Relaxed crystal structures

Li2MoCl6 (R-3), relaxed in r2SCAN+U+rVV10:
{"group": "R-3", "cell": {"a": 6.225, "c": 17.214}, "sites": [["Li", "6c", 0, 0, 0.3326], ["Mo", "3a", 0, 0, 0], ["Cl", "18f", -0.002, 0.3162, 0.9206]]}

MoTcCl7 (C2/m), relaxed in r2SCAN+U+rVV10:
{"group": "C2/m", "cell": {"a": 6.15, "b": 24.789, "c": 6.126, "beta": 109.2}, "sites": [["Mo", "4g", 0, 0.0717, 0], ["Tc", "4g", 0.5, 0.1492, 0], ["Cl", "4i", 0.2333, 0, 0.2488], ["Cl", "8j", 0.2561, 0.1426, 0.234], ["Cl", "8j", 0.742, 0.076, 0.2338], ["Cl", "8j", 0.7237, 0.2105, 0.2414]]}

NbMoCl6 (C2), relaxed in r2SCAN+U+rVV10:
{"group": "C2", "cell": {"a": 6.084, "b": 10.638, "c": 6.291, "beta": 108.87}, "sites": [["Mo", "2a", 0, 0.1783, 0], ["Nb", "2a", 0, 0.8318, 0], ["Cl", "4c", 0.2361, 0.0064, 0.2325], ["Cl", "4c", 0.2472, 0.3362, 0.2474], ["Cl", "4c", 0.2521, 0.676, 0.2464]]}

MoCl3 (C2/m), relaxed in HSE06+D3:
{"group": "C2/m", "cell": {"a": 6.157, "b": 10.201, "c": 6.188, "beta": 109.35}, "sites": [["Mo", "4g", 0, 0.1561, 0], ["Cl", "4i", 0.2453, 0, 0.2609], ["Cl", "8j", 0.2481, 0.3288, 0.2309]]}

WMoCl6 (P2/c), relaxed in r2SCAN+U+rVV10:
{"group": "P2/c", "cell": {"a": 6.209, "b": 10.687, "c": 6.175, "beta": 108.98}, "sites": [["Mo", "2e", 0, 0.0843, 0.25], ["W", "2e", 0, 0.4171, 0.25], ["Cl", "4g", 0.2422, 0.2509, 0.4852], ["Cl", "4g", 0.2401, 0.0782, -0.0002], ["Cl", "4g", 0.24, 0.421, -0.0002]]}

NbMoCl7 (C2/m), relaxed in r2SCAN+U+rVV10:
{"group": "C2/m", "cell": {"a": 6.231, "b": 24.778, "c": 6.26, "beta": 110.1}, "sites": [["Nb", "4g", 0, 0.1521, 0], ["Mo", "4g", 0, 0.4286, 0], ["Cl", "4i", 0.2672, 0, 0.7512], ["Cl", "8j", 0.2403, 0.2093, 0.2581], ["Cl", "8j", 0.2426, 0.0741, 0.2244], ["Cl", "8j", 0.2495, 0.3565, 0.2333]]}

MoCl4 (C2/m), relaxed in r2SCAN+U+rVV10:
{"group": "C2/m", "cell": {"a": 10.942, "b": 8.123, "c": 7.222, "beta": 129.73}, "sites": [["Mo", "4i", 0.0004, 0, 0.2478], ["Cl", "4i", 0.1963, 0, 0.6939], ["Cl", "4i", 0.2008, 0, 0.1984], ["Cl", "8j", 0.0001, 0.2841, 0.752]]}

Cs3Mo2Cl9 (P-3m1), relaxed in r2SCAN+rVV10:
{"group": "P-3m1", "cell": {"a": 7.17, "c": 8.882}, "sites": [["Cs", "1a", 0, 0, 0], ["Cs", "2d", "1/3", "2/3", 0.6525], ["Mo", "2d", "1/3", "2/3", 0.1674], ["Cl", "3e", 0.5, 0, 0], ["Cl", "6i", 0.1743, 0.8257, 0.3174]]}
